Orthorhombic TaRuAl from first principles

This crystal was built from TiCuAl (Imma; itself a constructed crystal) by replacing Ti by Ta, then replacing Cu by Ag, then replacing Ag by Ru.

How was it computed?
r2SCAN: meta-GGA DFT, gave the structure
HSE06: hybrid DFT, relaxed for itself
PBEsol: plane-wave DFT, relaxed for itself

Computing times, on virtual CPUs of a shared AMD EPYC server
Method | k-points | One run
r2SCAN | 10×10×10 | 73 s on 1 CPU
PBEsol | 10×10×10 | 38 s on 1 CPU
r2SCAN+rVV10 | 10×10×10 | 88 s on 2 CPUs
HSE06 | 8×8×8 | 90 s on 6 CPUs
HSEsol | 8×8×8 | 34 s on 6 CPUs
PBEsol+DMFT (w2dynamics) | 8×8×8 | not given
One run is the wall time to compute the 6-atom cell from scratch, at fixed geometry with those k-points, plus any analysis of its bands, orbitals and charges, which differs between methods. DMFT's k-points and times are for primitive cells, which can have fewer atoms, and one run covers its bands and all the iterations of its loop.

A machine-learned potential finds that this structure, once disturbed, distorts and gains at least 9 meV per atom. HSE06 tends to make a metal's bands too wide and its moments too large, so a GGA is often nearer to measurement. The density of states is a broadened average over interpolated bands, and can be 20% or more from the value at the Fermi level itself.

What does the calculation predict?
Property | Method and value
Formation energy (eV/atom) | r2SCAN gives −0.409, HSE06 gives −0.455, PBEsol gives −0.345
Volume per atom (Å³) | r2SCAN gives 15.18, HSE06 gives 15.11, PBEsol gives 15.01
Bulk modulus (GPa) | PBEsol gives 224
Density of states at E_F (states/eV per atom) | r2SCAN gives 1.02, HSE06 gives 0.56, PBEsol gives 1.08
Shear modulus (GPa) | PBEsol gives 86
Debye temperature from elasticity (K) | PBEsol gives 372

It has no band gap in r2SCAN, and the states at the Fermi level are mainly Ru d and Ta d. It has none in HSE06 or HSEsol either. Dynamical mean-field theory (PBEsol+DMFT in w2dynamics; U = 4.7 eV and J = 0.62 eV on Ru d) describes the paramagnet at 600 K. Such results depend on U and J. The paramagnet is a Fermi liquid. It has a mass enhancement of 1.1 and no large unscreened d moment.

What is known of its stability?
At 0 K, r2SCAN finds it unstable, with imaginary vibration at the zone centre (down to 88i cm⁻¹).

Where are the atoms?
{"space_group": "Imma (No. 74)", "abc_angstrom": [5.073, 5.161, 6.959], "angles": [90, 90, 90], "sites": [["Al", "4d", 0.25, 0.25, 0.75], ["Ta", "4e", 0, 0.25, 0.129], ["Ru", "4b", 0, 0, 0.5]]}